Relaxed point defects in Cd3Zn2TeSe4 (Imm2)

Each is one defect in a periodic cell, named by the atoms that it adds and removes. Nearby atoms may have rearranged, and its site needn't be the most stable one. Unless it was free, the lattice is the bulk crystal's, which may come from another functional.

Mn in place of one Cd atom (Cd14MnSe20Te5Zn10, atomic moments summing to 4.5 μB), loosely relaxed in r2SCAN+rVV10:
50
Lattice="-8.4308 0 -5.9294 -2.1077 10.7387 -2.9647 4.2154 0 -11.8589" pbc="T T T"
Te -4.306 10.724 -19.039
Zn -4.218 4.379 -17.621
Cd -4.218 8.305 -17.633
Se -2.107 4.497 -16.294
Se -6.322 8.375 -16.035
Se -2.116 8.376 -16.044
Cd -6.298 10.735 -14.828
Cd -2.11 2.406 -14.675
Zn -6.335 6.352 -14.668
Zn -2.119 6.354 -14.668
Se -4.223 6.23 -13.335
Se -0.003 6.242 -13.338
Se -4.209 2.354 -13.069
Se -0.003 2.36 -13.09
Te -8.427 10.733 -13.043
Cd 0.042 0.005 -11.883
Zn -4.215 4.38 -11.701
Zn -0.003 4.385 -11.715
Cd -8.442 8.297 -11.668
Cd -4.215 8.295 -11.69
Cd 0.008 8.327 -11.709
Se -6.321 4.491 -10.362
Se -2.104 4.501 -10.371
Se 2.1 4.495 -10.37
Te 2.197 0.002 -10.151
Te -2.064 -0.001 -10.079
Se -6.319 8.369 -10.1
Se -2.096 8.383 -10.118
Cd -2.123 10.737 -8.904
Cd -6.33 2.433 -8.704
Cd -2.101 2.439 -8.721
Cd 2.114 2.414 -8.735
Zn -6.323 6.347 -8.732
Zn -2.11 6.36 -8.744
Se -8.432 6.22 -7.404
Se -4.207 6.245 -7.396
Se -0.007 6.241 -7.398
Se -8.427 2.309 -7.089
Se -4.207 2.365 -7.136
Se 0.013 2.356 -7.143
Cd -4.254 0 -5.945
Zn -4.219 4.389 -5.768
Zn 0.004 4.384 -5.775
Cd -4.199 8.307 -5.743
Se -2.101 4.506 -4.44
Te -2.138 0.005 -4.15
Se -2.107 8.431 -4.124
Cd -2.084 2.446 -2.783
Zn -2.112 6.358 -2.811
Mn 0.002 0.002 -0.097

Mn in place of one Cd atom (Cd14MnSe20Te5Zn10, charge +2, atomic moments summing to 3.1 μB), loosely relaxed in r2SCAN+rVV10:
50
Lattice="-8.4308 0 -5.9294 -2.1077 10.7387 -2.9647 4.2154 0 -11.8589" pbc="T T T"
Te -4.384 10.721 -19.105
Zn -4.242 4.403 -17.57
Cd -4.241 8.237 -17.635
Se -2.104 4.51 -16.316
Se -2.128 8.38 -16.067
Se -6.314 8.404 -16.029
Cd -6.268 10.736 -14.771
Cd -2.149 2.463 -14.681
Zn -6.343 6.356 -14.664
Zn -2.148 6.353 -14.67
Se -4.239 6.214 -13.343
Se -0.026 6.235 -13.349
Se -4.211 2.324 -13.061
Se -0.027 2.362 -13.115
Te -8.461 10.732 -13.04
Cd 0.01 0.009 -11.963
Zn -4.231 4.37 -11.697
Zn -0.053 4.383 -11.708
Cd -8.408 8.301 -11.669
Cd -4.203 8.262 -11.694
Cd 0.034 8.278 -11.702
Se -2.128 4.521 -10.371
Se 2.064 4.51 -10.383
Se -6.314 4.481 -10.322
Te 2.284 0.011 -10.223
Se -6.307 8.348 -10.096
Se -2.073 8.403 -10.139
Te -1.989 0.001 -10.045
Cd -6.345 10.733 -9.011
Cd -6.322 2.412 -8.687
Cd -2.094 2.476 -8.724
Cd 2.127 2.475 -8.721
Zn -6.282 6.34 -8.7
Zn -2.08 6.379 -8.749
Se -8.425 6.18 -7.412
Se -0.003 6.247 -7.382
Se -4.161 6.258 -7.377
Se 0.025 2.359 -7.153
Se -4.203 2.38 -7.135
Se -8.448 2.255 -7.007
Cd -0.055 0.006 -5.961
Zn -4.188 4.397 -5.754
Zn 0.044 4.38 -5.767
Cd -4.2 8.309 -5.733
Se -2.066 4.512 -4.431
Te -2.201 0.009 -4.142
Se -2.097 8.471 -4.049
Mn -2.102 10.733 -3.128
Cd -2.107 2.452 -2.787
Zn -2.121 6.313 -2.766

Mn in place of one Cd atom (Cd14MnSe20Te5Zn10, charge +1, atomic moments summing to 3.9 μB), relaxed in HSE06:
50
Lattice="-8.4308 0 -5.9294 -2.1077 10.7387 -2.9647 4.2154 0 -11.8589" pbc="T T T"
Te -4.412 10.72 -18.996
Zn -4.224 4.373 -17.626
Cd -4.228 8.259 -17.597
Se -2.103 4.49 -16.308
Se -2.099 8.385 -16.054
Se -6.311 8.395 -16.015
Cd -2.132 2.455 -14.651
Zn -6.324 6.349 -14.661
Zn -2.126 6.349 -14.666
Se -4.22 6.237 -13.324
Se -0.011 6.253 -13.334
Se -4.206 2.338 -13.053
Se 0.005 2.354 -13.111
Te -8.447 10.727 -13.055
Cd 0.086 0.009 -11.934
Cd -4.169 0 -11.823
Zn -4.205 4.381 -11.691
Zn -0.01 4.382 -11.711
Cd -8.444 8.299 -11.69
Cd -4.215 8.293 -11.683
Cd 0.021 8.287 -11.664
Se -6.31 4.487 -10.352
Se -2.1 4.493 -10.361
Se 2.1 4.481 -10.367
Te -1.989 -0.001 -10.081
Te 2.301 -0.001 -10.117
Se -6.335 8.374 -10.119
Se -2.099 8.394 -10.116
Cd -6.433 10.734 -8.973
Cd -2.161 10.737 -8.894
Cd -6.337 2.422 -8.727
Cd -2.102 2.446 -8.715
Cd 2.119 2.453 -8.695
Zn -6.316 6.348 -8.724
Zn -2.094 6.361 -8.738
Se -8.432 6.229 -7.399
Se 0.006 6.247 -7.396
Se -4.201 6.256 -7.399
Se -4.226 2.359 -7.155
Se -8.438 2.303 -7.12
Se 0.009 2.349 -7.137
Te -4.336 10.737 -7.132
Zn -4.199 4.392 -5.773
Zn 0.027 4.391 -5.77
Cd -4.192 8.307 -5.754
Se -2.09 4.508 -4.436
Se -2.103 8.432 -4.141
Cd -2.087 2.45 -2.814
Zn -2.118 6.354 -2.798
Mn 0.003 0.002 -0.151

Mn in place of one Cd atom (Cd14MnSe20Te5Zn10, atomic moments summing to 4.5 μB), relaxed in HSE06:
50
Lattice="-8.4308 0 -5.9294 -2.1077 10.7387 -2.9647 4.2154 0 -11.8589" pbc="T T T"
Te -4.325 10.724 -19.045
Zn -4.217 4.375 -17.625
Cd -4.224 8.321 -17.633
Se -2.1 4.483 -16.297
Se -6.324 8.387 -16.042
Se -2.119 8.383 -16.049
Cd -6.313 10.737 -14.829
Cd -2.11 2.396 -14.678
Zn -6.328 6.357 -14.667
Zn -2.121 6.351 -14.671
Se -4.221 6.243 -13.323
Se -0.01 6.255 -13.327
Se -4.209 2.344 -13.082
Se 0 2.354 -13.096
Te -8.433 10.731 -13.055
Te -4.196 10.735 -13.061
Cd 0.031 0.004 -11.878
Zn -4.207 4.372 -11.704
Zn -0.004 4.381 -11.713
Cd -8.448 8.318 -11.67
Cd -4.221 8.313 -11.685
Cd 0.004 8.34 -11.702
Se -2.103 4.491 -10.36
Se 2.103 4.483 -10.361
Se -6.311 4.479 -10.349
Te 2.208 -0.001 -10.156
Se -6.328 8.38 -10.106
Se -2.101 8.389 -10.117
Cd -6.327 2.412 -8.711
Cd -2.1 2.425 -8.723
Cd 2.115 2.402 -8.737
Zn -6.323 6.352 -8.728
Zn -2.102 6.362 -8.736
Se -8.431 6.235 -7.394
Se -4.205 6.259 -7.388
Se 0.002 6.256 -7.386
Se -8.424 2.31 -7.108
Se -4.208 2.356 -7.145
Se 0.014 2.351 -7.147
Cd -4.254 0.001 -5.936
Cd -0.012 0 -5.934
Zn -4.2 4.387 -5.769
Zn 0.022 4.384 -5.771
Cd -4.207 8.322 -5.742
Se -2.088 4.494 -4.425
Te -2.128 0 -4.162
Se -2.112 8.424 -4.137
Cd -2.083 2.427 -2.786
Zn -2.117 6.357 -2.8
Mn -0.002 0.001 -0.096

Mn in place of one Cd atom (Cd14MnSe20Te5Zn10, charge +3, atomic moments summing to 2.5 μB), relaxed in HSE06:
50
Lattice="-8.4308 0 -5.9294 -2.1077 10.7387 -2.9647 4.2154 0 -11.8589" pbc="T T T"
Te -4.364 10.726 -19.08
Zn -4.236 4.422 -17.574
Cd -4.22 8.259 -17.646
Se -2.109 4.503 -16.308
Se -2.118 8.403 -16.064
Se -6.305 8.394 -16.048
Cd -6.319 10.736 -14.888
Cd -2.157 2.457 -14.688
Zn -2.151 6.356 -14.671
Zn -6.342 6.354 -14.647
Se -0.019 6.241 -13.363
Se -4.237 6.227 -13.33
Se -4.236 2.338 -13.082
Se -0.042 2.341 -13.111
Te -8.452 10.729 -13.002
Cd -0.052 0.007 -11.936
Zn -4.23 4.373 -11.686
Zn -0.038 4.39 -11.721
Cd -4.192 8.255 -11.67
Cd 0.064 8.271 -11.727
Cd -8.38 8.276 -11.627
Se -2.118 4.522 -10.374
Se 2.073 4.515 -10.383
Se -6.324 4.458 -10.322
Te 2.256 0.012 -10.214
Se -2.037 8.407 -10.151
Se -6.281 8.364 -10.066
Te -2.117 0.003 -10.033
Cd -6.31 10.735 -8.956
Cd 2.119 2.472 -8.757
Cd -2.126 2.498 -8.723
Zn -6.291 6.322 -8.693
Zn -2.082 6.374 -8.73
Cd -6.349 2.433 -8.647
Se -8.425 6.207 -7.407
Se -4.172 6.266 -7.374
Se 0 6.258 -7.368
Se 0.017 2.361 -7.184
Se -4.215 2.354 -7.123
Te -4.167 10.737 -7.098
Se -8.472 2.282 -7.02
Cd -0.008 0.017 -6.049
Zn -4.196 4.4 -5.753
Zn 0.03 4.38 -5.754
Cd -4.19 8.294 -5.712
Se -2.081 4.481 -4.425
Se -2.078 8.438 -4.08
Mn -2.092 10.724 -3.161
Cd -2.129 2.447 -2.774
Zn -2.112 6.301 -2.771

Mn in place of one Cd atom (Cd14MnSe20Te5Zn10, charge +2, atomic moments summing to 3.2 μB), relaxed in HSE06:
50
Lattice="-8.4308 0 -5.9294 -2.1077 10.7387 -2.9647 4.2154 0 -11.8589" pbc="T T T"
Te -4.385 10.73 -19.025
Zn -4.226 4.394 -17.623
Cd -4.228 8.279 -17.617
Se -2.112 4.498 -16.308
Se -2.108 8.391 -16.054
Se -6.31 8.389 -16.017
Cd -2.139 2.46 -14.666
Zn -6.328 6.343 -14.651
Zn -2.131 6.351 -14.665
Se -4.22 6.235 -13.324
Se -0.011 6.25 -13.342
Se -4.22 2.342 -13.062
Se -0.015 2.349 -13.105
Te 0.162 10.736 -13.111
Te -8.444 10.733 -13.004
Cd -4.209 0 -11.889
Cd 0.02 0.007 -11.936
Zn -4.207 4.383 -11.689
Zn -0.008 4.392 -11.713
Cd -8.425 8.261 -11.655
Cd -4.196 8.268 -11.666
Cd 0.039 8.293 -11.691
Se -6.319 4.488 -10.358
Se -2.099 4.498 -10.368
Se 2.1 4.491 -10.371
Se -6.308 8.376 -10.096
Se -2.067 8.392 -10.116
Te -2.064 0 -10.046
Cd -6.379 10.738 -8.96
Cd 2.122 2.442 -8.733
Cd -6.337 2.469 -8.695
Cd -2.103 2.473 -8.709
Zn -6.322 6.339 -8.714
Zn -2.097 6.355 -8.727
Se -8.436 6.237 -7.403
Se -4.204 6.247 -7.398
Se 0.001 6.24 -7.392
Se 0.021 2.346 -7.151
Se -8.438 2.317 -7.112
Se -4.215 2.352 -7.141
Te -4.237 10.733 -7.102
Cd -0.031 0.002 -5.996
Zn -4.208 4.397 -5.763
Zn 0.016 4.386 -5.76
Cd -4.196 8.276 -5.736
Se -2.099 4.494 -4.438
Se -2.093 8.414 -4.139
Mn -2.101 10.736 -3.152
Cd -2.103 2.462 -2.788
Zn -2.118 6.337 -2.792

Co in place of one Zn atom (Cd15CoSe20Te5Zn9, charge +1, atomic moments summing to 3.4 μB), relaxed in r2SCAN+rVV10:
50
Lattice="-8.4308 0 -5.9294 -2.1077 10.7387 -2.9647 4.2154 0 -11.8589" pbc="T T T"
Te -4.205 10.727 -18.944
Co -4.207 4.397 -17.649
Cd -4.219 8.238 -17.615
Se -2.136 4.518 -16.327
Se -6.33 8.375 -16.041
Se -2.104 8.369 -16.044
Cd -2.105 2.49 -14.667
Zn -6.332 6.347 -14.67
Zn -2.117 6.348 -14.667
Se -0.003 6.224 -13.352
Se -4.22 6.23 -13.345
Se -4.211 2.375 -13.081
Se 0.003 2.369 -13.088
Te -4.224 10.735 -13.038
Cd -0.014 0.002 -11.954
Cd -4.233 0.01 -11.944
Zn -4.22 4.396 -11.697
Zn 0.011 4.392 -11.708
Cd -8.414 8.26 -11.677
Cd -4.214 8.264 -11.681
Cd 0.002 8.267 -11.702
Se -6.324 4.503 -10.371
Se -2.098 4.512 -10.385
Se 2.146 4.527 -10.414
Te -6.33 0.005 -10.056
Te 2.085 0.006 -10.074
Se -6.313 8.37 -10.089
Se -2.099 8.372 -10.11
Cd 2.124 2.499 -8.752
Cd -6.318 2.476 -8.695
Cd -2.097 2.475 -8.725
Zn -6.321 6.338 -8.725
Zn -2.113 6.346 -8.735
Se -8.431 6.196 -7.405
Se -4.211 6.226 -7.405
Se -0.001 6.226 -7.415
Se 0.023 2.372 -7.159
Se -8.418 2.391 -7.107
Se -4.194 2.361 -7.133
Cd -4.202 0 -5.975
Cd 0 0.008 -6.018
Zn -4.222 4.39 -5.76
Zn -0.002 4.39 -5.772
Cd -4.196 8.259 -5.739
Se -2.104 4.509 -4.447
Se -2.087 8.378 -4.166
Te -2.072 0.005 -4.116
Cd -2.081 2.483 -2.774
Zn -2.114 6.346 -2.805
Cd 0.002 0.012 -0.053

Co in place of one Zn atom (Cd15CoSe20Te5Zn9, charge +3, atomic moments summing to 3.5 μB), relaxed in r2SCAN+rVV10:
50
Lattice="-8.4308 0 -5.9294 -2.1077 10.7387 -2.9647 4.2154 0 -11.8589" pbc="T T T"
Cd -6.319 10.727 -20.742
Te -4.16 10.735 -18.926
Co -4.21 4.391 -17.646
Cd -4.219 8.239 -17.605
Se -2.161 4.507 -16.367
Se -6.352 8.366 -16.071
Se -2.097 8.37 -16.053
Cd -2.221 10.733 -14.926
Cd -2.121 2.49 -14.653
Zn -6.328 6.366 -14.658
Zn -2.155 6.355 -14.668
Se -0.018 6.21 -13.389
Se -4.233 6.226 -13.345
Se -4.233 2.385 -13.087
Se -0.001 2.362 -13.09
Te -4.342 10.735 -13.014
Cd -4.287 0.005 -12.02
Zn -4.223 4.4 -11.684
Zn -0.013 4.396 -11.734
Cd -4.221 8.243 -11.669
Cd -0.016 8.254 -11.744
Cd -8.39 8.232 -11.646
Se 2.168 4.562 -10.469
Se -6.328 4.502 -10.368
Se -2.095 4.529 -10.396
Te 2.017 0.018 -10.084
Se -2.092 8.367 -10.121
Te -6.351 0.005 -10.024
Se -6.298 8.374 -10.047
Cd -6.232 10.735 -8.892
Cd 2.123 2.51 -8.771
Cd -6.301 2.502 -8.681
Cd -2.131 2.511 -8.735
Zn -6.273 6.325 -8.72
Zn -2.082 6.346 -8.723
Se -8.43 6.176 -7.38
Se -4.186 6.229 -7.401
Se 0.019 6.224 -7.408
Se 0.015 2.404 -7.195
Se -4.199 2.336 -7.111
Se -8.404 2.396 -7.05
Cd 0.049 0.025 -6.143
Zn -4.209 4.385 -5.782
Zn -0.006 4.396 -5.759
Cd -4.162 8.233 -5.707
Se -2.108 4.502 -4.447
Te -1.906 0.002 -4.086
Se -2.054 8.378 -4.132
Cd -2.097 2.498 -2.769
Zn -2.126 6.331 -2.812

Co in place of one Zn atom (Cd15CoSe20Te5Zn9, charge -1, atomic moments summing to 1.9 μB), relaxed in r2SCAN+rVV10:
50
Lattice="-8.4308 0 -5.9294 -2.1077 10.7387 -2.9647 4.2154 0 -11.8589" pbc="T T T"
Te -4.238 10.721 -18.973
Cd -4.214 8.242 -17.67
Co -4.23 4.422 -17.5
Se -2.09 4.501 -16.352
Se -6.317 8.382 -16.05
Se -2.115 8.377 -16.05
Cd -2.079 2.463 -14.712
Zn -6.338 6.341 -14.692
Zn -2.076 6.319 -14.717
Se -4.204 6.229 -13.367
Se 0.011 6.229 -13.346
Se -4.202 2.368 -13.113
Se 0.001 2.368 -13.088
Te -4.225 10.736 -13.063
Cd -4.218 0.016 -11.917
Cd 0.004 0.007 -11.903
Zn -4.22 4.384 -11.724
Zn -0.016 4.386 -11.69
Cd -8.436 8.303 -11.688
Cd -4.227 8.285 -11.715
Cd 0.009 8.298 -11.715
Se -6.309 4.5 -10.374
Se -2.13 4.5 -10.372
Se 2.077 4.514 -10.395
Te -6.313 0.004 -10.092
Te 2.121 0.001 -10.104
Se -6.316 8.374 -10.107
Se -2.11 8.374 -10.128
Cd -2.114 10.736 -8.919
Cd 2.103 2.463 -8.768
Cd -6.373 2.44 -8.69
Cd -2.109 2.433 -8.727
Zn -6.356 6.351 -8.71
Zn -2.12 6.355 -8.74
Se -8.41 6.141 -7.362
Se -4.207 6.227 -7.401
Se -0.005 6.236 -7.407
Se -4.21 2.361 -7.147
Se 0.009 2.359 -7.15
Se -8.415 2.465 -7.069
Cd -8.42 0.075 -6.018
Cd -4.227 0.005 -5.94
Zn 0.005 4.383 -5.764
Cd -4.201 8.289 -5.751
Zn -4.191 4.378 -5.74
Se -2.077 4.507 -4.427
Se -2.099 8.388 -4.159
Te -2.102 0.007 -4.136
Zn -2.044 6.36 -2.772
Cd -2.038 2.451 -2.748

Co in place of one Zn atom (Cd15CoSe20Te5Zn9, charge -3), relaxed in r2SCAN+rVV10:
50
Lattice="-8.4308 0 -5.9294 -2.1077 10.7387 -2.9647 4.2154 0 -11.8589" pbc="T T T"
Cd -4.19 8.299 -17.682
Co -4.194 4.529 -17.615
Se -2.263 4.56 -16.384
Te -2.21 0.048 -16.029
Se -6.284 8.347 -16.017
Se -2.11 8.373 -16.01
Cd -2.02 2.552 -14.715
Zn -6.301 6.245 -14.712
Zn -2.022 6.279 -14.681
Se -4.176 6.224 -13.346
Se 0.077 6.205 -13.302
Se -4.183 2.365 -13.114
Se 0.059 2.357 -13.063
Te -8.424 10.728 -13.077
Cd -4.2 0.007 -11.935
Cd 0.079 0.009 -11.871
Zn -4.211 4.371 -11.714
Cd -8.469 8.266 -11.72
Cd -4.213 8.288 -11.723
Cd 0.058 8.294 -11.702
Zn 0.142 4.356 -11.616
Se 2.312 4.486 -10.456
Se -6.316 4.503 -10.369
Se -2.091 4.477 -10.378
Se -6.333 8.398 -10.151
Te -2.09 0.011 -10.095
Te 2.171 0.015 -10.05
Se -2.094 8.336 -10.131
Cd -2.128 10.696 -8.923
Cd -6.487 2.433 -8.681
Cd -2.143 2.444 -8.689
Cd 2.072 2.526 -8.74
Zn -2.14 6.314 -8.73
Zn -6.409 6.386 -8.73
Se -4.252 6.208 -7.422
Se -0.01 6.193 -7.43
Se -8.403 6.165 -7.331
Se -4.278 2.396 -7.152
Te -4.272 10.679 -7.167
Se -0.028 2.343 -7.101
Se -8.453 2.642 -6.982
Cd -4.322 0.031 -5.97
Zn -4.315 4.402 -5.678
Zn -0.026 4.385 -5.727
Cd -4.221 8.254 -5.747
Se -2.132 4.464 -4.422
Se -2.11 8.345 -4.174
Cd -1.971 2.365 -2.757
Zn -2.002 6.324 -2.775
Cd -0.043 0.129 -0.248

Co in place of one Zn atom (Cd15CoSe20Te5Zn9, charge -2, atomic moments summing to 1.3 μB), loosely relaxed in r2SCAN+rVV10:
50
Lattice="-8.4308 0 -5.9294 -2.1077 10.7387 -2.9647 4.2154 0 -11.8589" pbc="T T T"
Te -4.251 10.73 -18.983
Cd -4.214 8.237 -17.671
Co -4.108 4.352 -17.542
Se -2.049 4.531 -16.294
Se -6.294 8.357 -16.025
Se -2.119 8.371 -16.04
Cd -2.088 2.46 -14.688
Zn -6.31 6.278 -14.721
Zn -2.048 6.35 -14.659
Se -4.19 6.236 -13.366
Se 0.057 6.249 -13.338
Se -4.213 2.377 -13.098
Se 0.011 2.374 -13.086
Te -8.418 10.732 -13.069
Cd -4.215 0.008 -11.927
Cd 0.008 0.011 -11.904
Zn -4.205 4.395 -11.726
Zn 0.055 4.393 -11.696
Cd -8.452 8.286 -11.713
Cd -4.233 8.288 -11.703
Cd 0.037 8.311 -11.691
Se 2.172 4.489 -10.457
Se -6.308 4.495 -10.383
Se -2.096 4.492 -10.394
Te -2.122 0.003 -10.097
Te 2.127 0.014 -10.094
Se -6.342 8.364 -10.118
Se -2.103 8.35 -10.128
Cd -2.102 10.726 -8.956
Cd 2.101 2.492 -8.767
Cd -6.388 2.437 -8.706
Cd -2.123 2.449 -8.718
Zn -6.395 6.346 -8.728
Zn -2.122 6.334 -8.744
Se -8.423 6.132 -7.366
Se -4.236 6.225 -7.432
Se 0.005 6.228 -7.439
Te -4.244 10.704 -7.167
Se -8.462 2.438 -7.117
Se -4.24 2.374 -7.143
Se 0.006 2.369 -7.149
Cd -4.266 -0.001 -5.976
Zn -4.2 4.397 -5.757
Zn 0.008 4.398 -5.779
Cd -4.218 8.274 -5.761
Se -2.084 4.503 -4.454
Se -2.112 8.375 -4.171
Cd -2.079 2.41 -2.819
Zn -2.02 6.349 -2.792
Cd -0.003 0.058 -0.108

Co in place of one Zn atom (Cd15CoSe20Te5Zn9, atomic moments summing to 2.7 μB), relaxed in r2SCAN+rVV10:
50
Lattice="-8.4308 0 -5.9294 -2.1077 10.7387 -2.9647 4.2154 0 -11.8589" pbc="T T T"
Te -4.211 10.725 -18.968
Co -4.205 4.398 -17.649
Cd -4.218 8.28 -17.62
Se -2.134 4.511 -16.322
Se -6.332 8.381 -16.044
Se -2.105 8.376 -16.042
Cd -2.11 2.448 -14.676
Zn -6.329 6.354 -14.683
Zn -2.116 6.354 -14.673
Se -4.219 6.24 -13.341
Se -0.003 6.235 -13.344
Se -4.212 2.365 -13.08
Se -0.002 2.364 -13.092
Te -4.227 10.735 -13.052
Cd -4.225 0.008 -11.89
Cd -0.013 0.007 -11.899
Zn -4.215 4.388 -11.712
Zn 0.008 4.384 -11.718
Cd -8.415 8.294 -11.692
Cd -4.218 8.3 -11.689
Cd -0.005 8.305 -11.707
Se -6.318 4.495 -10.373
Se -2.099 4.505 -10.38
Se 2.143 4.516 -10.41
Te -6.319 0.005 -10.073
Te 2.099 0.008 -10.095
Se -6.319 8.375 -10.092
Se -2.106 8.378 -10.11
Cd 2.122 2.459 -8.753
Cd -6.31 2.439 -8.709
Cd -2.097 2.44 -8.733
Zn -6.324 6.344 -8.736
Zn -2.115 6.354 -8.742
Se -8.43 6.208 -7.401
Se -4.212 6.233 -7.402
Se 0.001 6.233 -7.415
Se 0.019 2.365 -7.157
Se -8.416 2.391 -7.11
Se -4.196 2.358 -7.132
Cd 0.007 0.007 -5.96
Cd -8.424 0.007 -5.948
Cd -4.202 0 -5.933
Zn -4.218 4.385 -5.765
Zn 0.004 4.383 -5.782
Cd -4.201 8.294 -5.752
Se -2.099 4.501 -4.444
Se -2.09 8.376 -4.171
Te -2.089 0.005 -4.134
Cd -2.085 2.446 -2.784
Zn -2.113 6.351 -2.809

Co in place of one Zn atom (Cd15CoSe20Te5Zn9, atomic moments summing to 2.8 μB), relaxed in HSE06:
50
Lattice="-8.4308 0 -5.9294 -2.1077 10.7387 -2.9647 4.2154 0 -11.8589" pbc="T T T"
Te -4.215 10.726 -18.982
Co -4.203 4.39 -17.64
Cd -4.22 8.297 -17.618
Se -2.103 4.494 -16.309
Se -6.331 8.388 -16.048
Se -2.11 8.382 -16.044
Cd -2.106 2.43 -14.675
Zn -6.326 6.357 -14.676
Zn -2.12 6.353 -14.671
Se -4.221 6.253 -13.328
Se -0.005 6.25 -13.338
Se -4.211 2.361 -13.091
Se 0.002 2.363 -13.091
Te -8.438 10.735 -13.058
Te -4.22 10.737 -13.066
Cd -4.227 0.009 -11.888
Cd -0.016 0.007 -11.892
Zn -4.205 4.385 -11.709
Zn 0 4.387 -11.712
Cd -8.425 8.313 -11.689
Cd -4.221 8.318 -11.686
Cd -0.009 8.32 -11.699
Se -6.307 4.486 -10.361
Se -2.1 4.491 -10.364
Se 2.123 4.498 -10.386
Te 2.09 0.004 -10.105
Se -6.322 8.384 -10.103
Se -2.11 8.389 -10.111
Cd -6.306 2.422 -8.72
Cd -2.098 2.424 -8.733
Cd 2.117 2.438 -8.749
Zn -6.322 6.351 -8.735
Zn -2.102 6.358 -8.737
Se -8.429 6.23 -7.399
Se -4.207 6.249 -7.4
Se 0.008 6.248 -7.398
Se 0.016 2.36 -7.16
Se -8.413 2.369 -7.134
Se -4.198 2.352 -7.144
Te -4.2 10.736 -7.123
Cd 0.002 0.009 -5.955
Cd -4.206 0.002 -5.935
Zn -4.196 4.385 -5.773
Zn 0.021 4.383 -5.776
Cd -4.212 8.311 -5.754
Se -2.089 4.488 -4.435
Se -2.103 8.384 -4.182
Cd -2.087 2.428 -2.792
Zn -2.114 6.353 -2.811
Cd -0.002 0.002 -0.014

Co in place of one Zn atom (Cd15CoSe20Te5Zn9, charge -1, atomic moments summing to 1.9 μB), relaxed in HSE06:
50
Lattice="-8.4308 0 -5.9294 -2.1077 10.7387 -2.9647 4.2154 0 -11.8589" pbc="T T T"
Te -4.237 10.722 -18.99
Cd -4.215 8.257 -17.672
Co -4.226 4.414 -17.489
Se -2.056 4.497 -16.332
Se -6.315 8.386 -16.053
Se -2.121 8.382 -16.052
Cd -2.075 2.453 -14.712
Zn -6.348 6.336 -14.691
Zn -2.07 6.321 -14.705
Se -4.211 6.245 -13.362
Se 0.023 6.252 -13.335
Se -4.204 2.363 -13.122
Se 0.005 2.356 -13.09
Te -4.216 10.734 -13.078
Cd -4.221 0.017 -11.915
Cd 0.002 0.004 -11.897
Zn -4.221 4.383 -11.728
Zn -0.017 4.385 -11.7
Cd -8.441 8.325 -11.678
Cd -4.224 8.301 -11.71
Cd 0.008 8.316 -11.705
Se -6.302 4.484 -10.359
Se -2.131 4.488 -10.367
Se 2.054 4.497 -10.378
Te -6.316 0.002 -10.106
Te 2.114 0 -10.113
Se -6.315 8.387 -10.113
Se -2.11 8.385 -10.127
Cd -2.121 10.735 -8.908
Cd 2.098 2.449 -8.767
Cd -6.366 2.425 -8.691
Cd -2.106 2.419 -8.726
Zn -6.364 6.356 -8.713
Zn -2.115 6.359 -8.736
Se -8.411 6.165 -7.364
Se -4.212 6.247 -7.403
Se -0.008 6.26 -7.387
Se -4.208 2.353 -7.15
Se 0.008 2.349 -7.148
Se -8.413 2.436 -7.092
Cd -4.229 0.006 -5.936
Zn 0.026 4.384 -5.765
Cd -4.215 8.306 -5.753
Zn -4.175 4.383 -5.75
Se -2.065 4.487 -4.425
Te -2.122 0.001 -4.157
Se -2.112 8.392 -4.169
Cd -2.041 2.432 -2.751
Zn -2.037 6.357 -2.777
Cd 0.002 0.064 -0.084

Co in place of one Zn atom (Cd15CoSe20Te5Zn9, charge +1, atomic moments summing to 3.4 μB), loosely relaxed in HSE06:
50
Lattice="-8.4308 0 -5.9294 -2.1077 10.7387 -2.9647 4.2154 0 -11.8589" pbc="T T T"
Te -4.207 10.725 -18.954
Co -4.206 4.386 -17.648
Cd -4.222 8.261 -17.611
Se -2.107 4.5 -16.313
Se -6.335 8.388 -16.05
Se -2.108 8.381 -16.048
Cd -2.106 2.469 -14.666
Zn -2.129 6.347 -14.668
Zn -6.322 6.355 -14.664
Se -4.22 6.248 -13.326
Se -0.01 6.242 -13.347
Se -4.213 2.362 -13.091
Se 0 2.359 -13.096
Cd -4.239 0.01 -11.939
Cd -0.025 0.004 -11.944
Zn -4.202 4.39 -11.7
Zn 0.005 4.393 -11.714
Cd -8.421 8.274 -11.673
Cd -4.22 8.285 -11.675
Cd -0.006 8.281 -11.698
Se -6.306 4.492 -10.363
Se -2.094 4.501 -10.369
Se 2.124 4.511 -10.387
Te -6.333 0.001 -10.059
Te -2.129 0 -10.076
Te 2.076 0.001 -10.079
Se -6.319 8.386 -10.1
Se -2.105 8.386 -10.116
Cd -6.311 2.461 -8.701
Cd -2.096 2.461 -8.725
Cd 2.119 2.476 -8.747
Zn -6.317 6.346 -8.727
Zn -2.099 6.354 -8.73
Se -8.432 6.228 -7.406
Se -4.204 6.243 -7.402
Se 0.008 6.241 -7.401
Se 0.019 2.363 -7.166
Se -4.192 2.345 -7.148
Se -8.418 2.355 -7.139
Cd -4.202 0 -5.969
Cd -0.001 0.01 -6.014
Zn -4.2 4.385 -5.774
Zn 0.021 4.387 -5.769
Cd -4.203 8.273 -5.738
Se -2.092 4.495 -4.443
Se -2.094 8.39 -4.176
Te -2.072 0.002 -4.125
Cd -2.087 2.469 -2.778
Zn -2.119 6.348 -2.809
Cd -0.004 0.006 -0.041
